Relaxed structures from a DFT study of the aqueous equilibrium [Ba(H2O)9]²⁺ + H2PO4⁻ ⇌ [Ba(H2PO4)(H2O)8]⁺ + H2O; ligand, in any protonation state: phosphate

They can include metastable forms and fragments. Learned potentials proposed many of the starting structures.

A dissolved species with 12 outer waters (26 H, 16 O and 1 P atoms, charge -1, singlet), relaxed in B3LYP-D4 in a continuum of water:
43
pbc="F F F"
O 0.816 0.008 0.103
P -0.753 0.214 0.254
O -1.073 1.569 -0.312
O -1.425 -0.895 -0.674
O -1.157 -0.037 1.695
H 1.192 -0.896 0.408
H -1.847 -1.687 -0.195
O -1.264 2.044 -2.966
H -1.211 1.892 -1.986
H -1.254 3.007 -3.071
O 1.118 0.798 -3.654
H 1.707 1.086 -2.916
H 0.279 1.29 -3.487
O 0.119 1.74 3.372
H 0.988 1.361 3.569
H -0.337 1.055 2.824
O 0.105 -1.674 -2.92
H 0.53 -0.826 -3.201
H -0.48 -1.413 -2.179
O -3.768 -0.814 2.058
H -3.918 -0.991 2.999
H -2.85 -0.449 2.008
O -2.569 -2.861 0.608
H -1.864 -3.055 1.263
H -3.185 -2.286 1.119
O 0.104 3.543 1.193
H 0.219 3.021 2.018
H -0.359 2.905 0.599
O 1.603 -3.517 -1.597
H 2.48 -3.591 -2.003
H 1.122 -2.835 -2.137
O 1.756 -2.271 0.829
H 1.037 -2.583 1.424
H 1.696 -2.806 -0.002
O -0.466 -2.6 2.438
H -0.457 -2.771 3.391
H -0.701 -1.646 2.329
O 2.617 1.468 -1.42
H 2.007 0.958 -0.845
H 2.545 2.392 -1.084
O 2.302 4.015 -0.347
H 3.05 4.271 0.213
H 1.547 3.867 0.282

A dissolved species with 12 outer waters (26 H, 16 O and 1 P atoms, charge -1, singlet), relaxed in B3LYP-D4 in a continuum of water:
43
pbc="F F F"
O 1.723 -2.16 0.292
P 0.808 -0.867 0.372
O 1.567 0.364 -0.063
O -0.349 -1.097 -0.713
O 0.215 -0.819 1.759
H 2.208 -2.255 -0.594
H -0.976 -1.876 -0.521
O -0.636 3.209 -1.575
H -0.914 4.121 -1.745
H -0.227 3.204 -0.672
O 1.389 1.505 -2.571
H 1.474 1.102 -1.676
H 0.673 2.162 -2.45
O 0.778 -1.09 -3.349
H 0.243 -1.249 -2.547
H 0.984 -0.13 -3.265
O -1.859 -2.487 2.466
H -1.074 -1.916 2.285
H -2.574 -1.845 2.681
O 1.383 1.025 3.479
H 1.313 1.831 2.942
H 0.99 0.333 2.898
O 2.974 -2.21 -2.02
H 2.259 -1.851 -2.599
H 3.529 -1.425 -1.803
O -1.796 1.152 1.784
H -2.06 1.137 0.832
H -1.11 0.448 1.842
O -1.961 -3.057 -0.165
H -2.846 -2.895 -0.527
H -2.046 -2.923 0.819
O -3.705 -0.436 2.984
H -3.101 0.219 2.555
H -4.485 -0.472 2.41
O -2.251 1.01 -0.959
H -1.588 0.293 -1.011
H -1.771 1.812 -1.264
O 0.477 2.733 0.885
H -0.33 2.38 1.312
H 0.932 1.918 0.565
O 4.158 0.062 -0.946
H 4.327 0.8 -1.551
H 3.259 0.239 -0.575

A dissolved species with 12 outer waters (26 H, 16 O and 1 P atoms, charge -1, singlet), relaxed in B3LYP-D4 in a continuum of water:
43
pbc="F F F"
O 0.261 -1.685 -2.594
P -0.294 -0.536 -1.661
O 0.438 0.745 -1.988
O -1.824 -0.43 -2.09
O -0.214 -0.95 -0.204
H 0.062 -2.622 -2.269
H -2.316 0.3 -1.594
O 2.077 -1.824 1.05
H 1.628 -2.264 1.805
H 1.318 -1.512 0.503
O -1.145 3.026 -2.333
H -0.686 3.707 -1.793
H -0.548 2.244 -2.292
O 0.308 4.702 -0.596
H 0.561 3.856 -0.148
H -0.258 5.164 0.042
O -1.315 0.882 1.485
H -0.961 0.149 0.923
H -0.987 0.667 2.385
O 0.344 -2.771 3.101
H -0.311 -2.952 2.392
H 0.18 -1.842 3.375
O 0.891 2.204 0.373
H 0.067 1.903 0.824
H 0.863 1.706 -0.477
O -2.909 1.602 -0.786
H -2.496 1.511 0.097
H -2.342 2.254 -1.269
O -1.216 -3.214 0.77
H -0.949 -2.324 0.412
H -2.183 -3.189 0.835
O 0.13 -0.014 3.705
H 0.149 0.318 4.616
H 0.976 0.294 3.284
O 2.344 0.67 2.246
H 2.371 -0.216 1.809
H 1.936 1.255 1.569
O -0.289 -4.099 -1.697
H 0.515 -4.626 -1.571
H -0.637 -3.935 -0.787
O 2.318 0.952 -3.956
H 1.635 0.845 -3.251
H 2.511 0.048 -4.243

A dissolved species (1 Ba, 16 H, 11 O and 1 P atoms, charge +1, singlet), relaxed in B3LYP-D4 in a continuum of water:
29
pbc="F F F"
Ba -0.248 0.392 0.738
O 1.463 -0.724 -2.624
P 0.002 -0.497 -2.898
O -0.753 0.424 -1.997
O -0.785 -1.91 -2.822
O -0.215 0.027 -4.399
O -2.371 0.811 2.522
O -1.798 -1.856 -0.087
O 2.007 1.38 -0.77
O 1.301 1.888 2.536
O -1.403 2.881 0.173
O 0.022 -1.365 2.917
O 1.556 -1.734 -0.017
H 2.034 0.724 -1.501
H 1.548 1.596 3.427
H 0.638 -2.113 2.913
H -1.546 -2.094 -1.001
H -3.119 1.407 2.358
H 1.702 -1.518 -0.966
H -1.518 3.606 0.806
H -2.72 0.126 3.112
H -1.761 -2.687 0.41
H 2.438 -1.716 0.383
H 2.009 2.493 2.266
H 2.89 1.351 -0.373
H -1.336 3.311 -0.694
H 0.349 -0.41 -5.061
H -0.081 -1.13 3.852
H -0.304 -2.663 -3.204

A dissolved species (1 Ba, 12 H, 9 O and 1 P atoms, charge +1, singlet), relaxed in B3LYP-D4 in a continuum of water:
23
pbc="F F F"
Ba 0.61 -0.456 -0.342
O -1.481 0.858 1.348
P -2.529 0.968 0.107
O -2.094 -0.159 -0.782
O -3.958 0.568 0.711
O -2.53 2.369 -0.414
O 0.544 -2.615 -2.075
O 2.936 0.014 -1.77
O 0.152 -2.452 1.531
O 0.172 2.168 -1.292
O 1.93 0.652 1.82
H 2.86 0.501 2.051
H -0.363 -3.249 1.327
H 3.648 -0.63 -1.909
H 1.318 -3.112 -2.382
H -0.734 2.482 -1.073
H -0.057 -2.251 2.457
H 3.357 0.881 -1.874
H 1.493 0.865 2.66
H 0.765 2.886 -1.022
H -1.416 1.656 1.9
H -0.195 -3.241 -2.128
H -4.426 1.298 1.152

A dissolved species (1 Ba, 16 H, 11 O and 1 P atoms, charge +1, singlet), relaxed in B3LYP-D4 in a continuum of water:
29
pbc="F F F"
Ba -0.133 0.345 0.762
O 1.345 -0.703 -2.747
P -0.131 -0.458 -2.904
O -0.806 0.449 -1.928
O -0.923 -1.866 -2.799
O -0.458 0.101 -4.372
O -2.423 0.509 2.387
O -1.75 -1.875 -0.01
O 2.055 1.313 -0.848
O 1.017 2.099 2.624
O -1.175 2.902 0.276
O 0.732 -1.214 2.933
O 1.573 -1.798 -0.177
H 2.015 0.683 -1.6
H 1.664 1.853 3.303
H 0.909 -2.165 2.856
H -1.551 -2.09 -0.942
H -2.621 1.298 2.915
H 1.661 -1.558 -1.127
H -1.617 3.141 -0.554
H -2.747 -0.234 2.92
H -1.704 -2.721 0.46
H 2.479 -1.808 0.165
H 1.16 3.045 2.471
H 2.963 1.253 -0.516
H -1.513 3.533 0.93
H 0.043 -0.328 -5.087
H 0.414 -1.092 3.841
H -0.477 -2.615 -3.231

A dissolved species (1 Ba, 16 H, 11 O and 1 P atoms, charge +1, singlet), relaxed in B3LYP-D4 in a continuum of water:
29
pbc="F F F"
Ba -0.216 0.335 0.753
O 1.37 -0.699 -2.705
P -0.097 -0.442 -2.917
O -0.805 0.458 -1.957
O -0.902 -1.845 -2.861
O -0.359 0.138 -4.39
O -2.478 0.594 2.397
O -1.827 -1.864 -0.092
O 2.006 1.325 -0.792
O 1.141 1.953 2.605
O -1.271 2.899 0.311
O 0.375 -1.352 2.908
O 1.517 -1.8 -0.137
H 2.901 1.277 -0.425
H 1.73 1.606 3.293
H 0.897 -2.168 2.864
H -1.602 -2.08 -1.018
H -2.804 1.435 2.753
H 1.637 -1.557 -1.083
H -1.093 3.389 -0.507
H -2.741 -0.072 3.05
H -1.808 -2.712 0.378
H 2.412 -1.82 0.234
H 1.479 2.841 2.411
H 2.002 0.693 -1.544
H -1.351 3.58 0.997
H 0.177 -0.278 -5.086
H 0.153 -1.243 3.845
H -0.446 -2.591 -3.286

A dissolved species (1 Ba, 18 H, 12 O and 1 P atoms, charge +1, singlet), relaxed in B3LYP-D4 in a continuum of water:
32
pbc="F F F"
Ba 0.059 0.195 0.79
O -1.895 -0.829 -0.919
P -1.532 -1.464 -2.221
O -2.827 -2.259 -2.735
O -1.345 -0.236 -3.26
O -0.316 -2.349 -2.272
O 1.783 -0.689 -1.507
O -0.35 1.855 -1.509
O 2.809 -0.607 1.081
O 0.289 -2.671 0.488
O 1.411 2.729 1.051
O -1.366 2.506 1.749
O -2.075 -0.839 2.324
O 0.758 0.35 3.521
H -0.609 3.097 1.584
H 2.866 -0.735 0.114
H 1.723 3.208 0.268
H 1.662 0.549 3.81
H -2.497 -0.351 3.048
H 0.135 -2.778 -0.476
H 0.376 2.392 -1.86
H 1.965 -0.031 -2.195
H -2.81 -1.219 1.819
H 3.517 0.017 1.3
H 1.156 -3.071 0.651
H 0.189 0.793 4.17
H -2.671 -2.827 -3.509
H 2.087 2.893 1.728
H -0.637 1.295 -2.256
H -0.92 -0.477 -4.101
H 1.167 -1.337 -1.922
H -2.1 2.888 1.245

A dissolved species (1 Ba, 14 H, 10 O and 1 P atoms, charge +1, singlet), relaxed in B3LYP-D4 in a continuum of water:
26
pbc="F F F"
Ba -0.465 -0.264 0.056
O 2.066 1.492 -0.005
P 1.917 1.727 -1.605
O 2.41 3.231 -1.869
O 2.859 0.83 -2.342
O 0.439 1.583 -1.817
O -2.678 0.29 -1.536
O -2.77 -0.725 1.592
O 0.928 -1.349 2.218
O 1.571 -1.531 -1.482
O -1.081 -2.966 -0.285
O -0.524 1.865 1.85
H -1.914 -3.399 -0.041
H 0.973 -2.294 2.428
H 2.178 -0.86 -1.869
H -3.551 -0.13 -1.494
H 0.255 2.422 2.001
H -2.729 -1.056 2.503
H -3.536 -0.131 1.578
H -0.672 -3.553 -0.94
H -1.047 1.933 2.664
H 1.824 3.913 -1.498
H 1.057 -0.896 3.066
H -2.635 0.696 -2.416
H 2.147 -2.187 -1.062
H 2.978 1.361 0.303

A dissolved species (1 Ba, 18 H, 12 O and 1 P atoms, charge +1, singlet), relaxed in B3LYP-D4 in a continuum of water:
32
pbc="F F F"
Ba -0.109 0.205 0.739
O -1.876 -0.963 -1.034
P -1.66 -1.527 -2.4
O -1.215 -0.257 -3.304
O -0.289 -2.407 -2.281
O -2.706 -2.324 -3.096
O 1.756 -0.602 -1.412
O -0.526 1.862 -1.54
O 2.642 -0.54 1.237
O 0.255 -2.652 0.564
O 1.293 2.73 0.948
O -1.446 2.553 1.75
O -2.34 -0.752 2.174
O 0.484 0.513 3.498
H -0.676 3.116 1.551
H 2.775 -0.662 0.277
H 1.581 3.204 0.153
H 1.404 0.458 3.798
H -2.358 -0.849 3.139
H 0.141 -2.828 -0.389
H 0.172 2.463 -1.84
H 1.967 0.053 -2.094
H -2.857 -1.501 1.839
H 3.309 0.109 1.506
H 1.13 -3.008 0.78
H 0.107 1.258 3.99
H -1.144 -0.433 -4.257
H 2 2.877 1.596
H -0.71 1.278 -2.302
H -0.157 -3.043 -3.004
H 1.24 -1.295 -1.872
H -2.189 2.964 1.285

A dissolved species (1 Ba, 18 H, 12 O and 1 P atoms, charge +1, singlet), relaxed in B3LYP-D4 in a continuum of water:
32
pbc="F F F"
Ba -0.432 -0.464 -0.467
O 1.46 1.634 0.401
P 1.451 2.037 1.963
O 1.721 0.741 2.677
O 0.212 2.813 2.28
O 2.679 3.055 2.148
O -1.838 1.668 0.837
O -0.573 -0.866 2.397
O -3.006 -1.458 0.03
O -0.293 -3.24 -0.848
O 2.102 -1.27 0.721
O -0.161 2.213 -1.67
O 1.566 -0.581 -2.451
O -1.849 -0.568 -2.895
H 2.134 -2.151 1.122
H 1.412 -0.879 -3.361
H 0.228 2.396 -2.54
H -1.559 -0.053 -3.663
H -0.965 -3.86 -0.526
H -3.332 -1.799 0.877
H 0.218 -0.357 2.688
H -1.194 2.148 1.413
H -3.638 -1.778 -0.631
H -2.548 1.388 1.433
H -0.418 -1.768 2.715
H 2.133 -0.646 1.481
H 3.555 2.643 2.052
H -0.911 2.824 -1.593
H -2.16 -1.409 -3.265
H 0.531 -3.751 -0.87
H 2.448 -0.916 -2.225
H 1.029 2.253 -0.232

A dissolved species (1 Ba, 16 H, 11 O and 1 P atoms, charge +1, singlet), relaxed in B3LYP-D4 in a continuum of water:
29
pbc="F F F"
Ba -0.026 -0.294 0.29
O -0.88 2.344 -0.222
P -0.4 2.657 -1.607
O -0.43 1.199 -2.325
O -1.457 3.555 -2.414
O 0.939 3.293 -1.8
O 0.555 0.686 2.864
O 2.432 -1.556 1.076
O -0.603 -2.668 1.702
O 2.296 1.302 -0.319
O -2.541 0.117 1.519
O -1.955 -1.735 -1.194
O 1.408 -1.843 -1.625
H -0.435 -2.755 2.653
H 1.065 -2.615 -2.1
H 3.225 -1.021 1.235
H -2.817 -0.374 2.308
H -1.862 -1.841 -2.153
H 2.999 0.865 -0.823
H 1.458 0.926 3.123
H 2.474 -2.265 1.736
H -0.009 1.353 3.285
H 2.081 -2.194 -1.016
H -2.865 1.02 1.663
H -1.442 -3.132 1.555
H -2.382 3.274 -2.306
H -2.893 -1.527 -1.059
H 2.032 2.076 -0.866
H 0.032 1.154 -3.178

A dissolved species (1 Ba, 14 H, 10 O and 1 P atoms, charge +1, singlet), relaxed in B3LYP-D4 in a continuum of water:
26
pbc="F F F"
Ba -0.1 0.504 0.235
O -1.007 -2.725 -2.213
P -0.091 -2.859 -0.88
O 0.412 -4.251 -0.736
O 1.127 -1.817 -1.152
O -0.862 -2.173 0.206
O 2.149 -0.308 1.723
O 1.898 1.576 -1.391
O -1.251 0.016 2.743
O -1.251 0.137 -2.335
O -2.411 2.064 0.145
O 0.661 2.799 1.652
H -0.714 -3.28 -2.956
H 1.755 -2.07 -1.849
H 2.04 -0.597 2.642
H 2.738 -0.968 1.325
H 2.313 1.082 -2.114
H 2.579 2.197 -1.088
H -1.355 -0.888 3.082
H -1.068 0.556 3.527
H -2.134 0.494 -2.515
H -1.316 -0.819 -2.529
H -2.815 2.538 0.888
H -2.77 2.49 -0.65
H 1.428 2.836 2.244
H 0.046 3.466 1.995

A dissolved species (1 Ba, 18 H, 12 O and 1 P atoms, charge +1, singlet), relaxed in B3LYP-D4 in a continuum of water:
32
pbc="F F F"
Ba -0.421 -0.444 -0.489
O 1.439 1.641 0.464
P 1.402 2.011 2.034
O 1.667 0.701 2.723
O 0.155 2.775 2.347
O 2.623 3.03 2.261
O -1.851 1.679 0.806
O -0.613 -0.898 2.36
O -2.992 -1.454 -0.009
O -0.276 -3.219 -0.888
O 2.096 -1.263 0.728
O -0.112 2.23 -1.674
O 1.604 -0.578 -2.446
O -1.815 -0.542 -2.93
H 2.124 -2.153 1.109
H 2.474 -0.932 -2.204
H 0.321 2.391 -2.527
H -1.511 -0.03 -3.696
H -0.935 -3.841 -0.546
H -3.319 -1.77 0.847
H 0.173 -0.396 2.677
H -1.226 2.142 1.416
H -3.622 -1.794 -0.662
H -2.589 1.4 1.368
H -0.466 -1.807 2.661
H 2.111 -0.656 1.501
H 3.502 2.625 2.164
H -0.862 2.845 -1.65
H -2.126 -1.382 -3.302
H 0.552 -3.723 -0.92
H 1.461 -0.869 -3.359
H 1.034 2.28 -0.164

A dissolved species with 12 outer waters (1 Ba, 42 H, 24 O and 1 P atoms, charge +1, singlet), relaxed in B3LYP-D4 in a continuum of water:
68
pbc="F F F"
Ba -0.147 -0.129 0.253
O 1.284 2.153 1.279
P 1.614 2.266 2.849
O 2.129 0.903 3.251
O 0.412 2.785 3.583
O 2.765 3.361 2.948
O -1.632 1.539 2.21
O 0.22 -1.137 3.017
O -2.703 -1.263 0.921
O 0.472 -2.856 -0.303
O 2.657 -0.661 1.143
O -1.219 2.008 -1.336
O 1.736 0.268 -1.866
O -1.747 -1.1 -2.013
H 2.657 -1.589 1.452
H 2.618 0.523 -1.515
H -0.845 1.968 -2.246
H -1.334 -0.955 -2.895
H -0.403 -3.317 -0.25
H -2.842 -1.123 1.884
H 0.87 -0.453 3.3
H -0.953 1.97 2.786
H -3.35 -0.705 0.45
H -2.077 0.89 2.791
H 0.748 -1.949 2.867
H 2.591 -0.111 1.965
H 3.558 3.159 2.357
H -2.172 1.797 -1.406
H -2.134 -1.997 -2.087
H 0.754 -2.85 -1.243
H 1.835 -0.633 -2.251
H 0.765 2.944 0.906
O 4.785 2.857 1.325
H 4.554 2.153 0.669
H 5.561 2.516 1.796
O 1.384 -2.288 -2.897
H 2.036 -2.794 -3.406
H 0.753 -1.919 -3.558
O -0.173 4.017 0.187
H -0.575 3.392 -0.463
H -0.929 4.214 0.787
O -2.503 4.116 1.74
H -3.255 4.183 1.132
H -2.385 3.15 1.899
O 0.272 1.659 -3.632
H 0.956 1.262 -3.03
H 0.711 2.373 -4.117
O -2.029 -3.846 0.139
H -2.354 -2.973 0.457
H -2.41 -3.923 -0.761
O -2.404 -0.774 3.595
H -2.764 -1.091 4.437
H -1.448 -1.023 3.574
O 4.093 0.871 -0.479
H 4.892 0.469 -0.852
H 3.709 0.192 0.138
O 1.848 -3.194 1.998
H 2.177 -4.078 2.215
H 1.397 -3.264 1.121
O -0.419 -0.845 -4.419
H -0.863 -0.974 -5.271
H -0.177 0.111 -4.364
O -3.683 0.593 -1.129
H -4.498 0.646 -1.648
H -3.102 -0.054 -1.602
O -2.919 -3.639 -2.488
H -3.865 -3.639 -2.706
H -2.497 -4.161 -3.188

A dissolved species with 12 outer waters (1 Ba, 42 H, 24 O and 1 P atoms, charge +1, singlet), relaxed in B3LYP-D4 in a continuum of water:
68
pbc="F F F"
Ba -0.351 0.07 1.075
O -2.262 -0.978 -0.656
P -2.05 -1.377 -2.081
O -3.404 -1.998 -2.63
O -1.817 -0.033 -2.929
O -0.893 -2.325 -2.355
O 1.211 -1.014 -1.152
O -1.009 1.892 -1.056
O 2.279 -1.47 1.326
O -0.961 -2.654 1.856
O 1.73 2.037 0.786
O -1.29 2.432 2.439
O -2.815 -0.605 2.483
O 0.355 -0.052 3.875
H -0.503 2.987 2.639
H 2.161 -1.479 0.352
H 1.726 2.423 -0.119
H 1.106 0.543 4.103
H -2.72 -0.213 3.374
H -0.798 -3.25 1.086
H -0.193 2.329 -1.394
H 1.583 -0.427 -1.848
H -2.469 -1.515 2.544
H 2.946 -0.775 1.515
H -0.256 -2.862 2.508
H -0.424 0.297 4.359
H -3.354 -2.356 -3.571
H 1.544 2.771 1.414
H -1.328 1.325 -1.79
H -1.175 -0.093 -3.698
H 0.567 -1.586 -1.63
H -1.835 2.935 1.788
O 3.774 0.774 1.968
H 3.146 1.311 1.416
H 4.668 1.018 1.685
O 1.144 3.63 2.967
H 1.392 4.541 3.185
H 1.674 3.043 3.559
O -0.447 -2.851 -4.934
H -0.527 -2.778 -3.944
H 0.189 -3.559 -5.113
O 1.46 2.826 -1.833
H 1.679 3.661 -2.272
H 1.739 2.099 -2.445
O 2.518 1.635 4.241
H 3.13 1.321 3.531
H 3.039 1.667 5.058
O 2.019 0.602 -3.271
H 2.88 0.456 -3.691
H 1.341 0.342 -3.942
O -0.477 -4.188 -0.392
H -0.605 -3.546 -1.133
H 0.463 -4.424 -0.424
O -0.043 -0.179 -4.898
H -0.266 0.287 -5.718
H -0.077 -1.147 -5.106
O 1.243 -2.67 3.607
H 1.739 -2.419 2.797
H 0.904 -1.798 3.91
O -3.194 -2.901 -5.107
H -3.561 -3.792 -5.213
H -2.216 -3.009 -5.19
O -2.088 1.047 4.62
H -2.472 1.522 5.372
H -1.919 1.718 3.912
O -2.743 3.45 0.351
H -2.153 2.955 -0.27
H -2.652 4.382 0.106
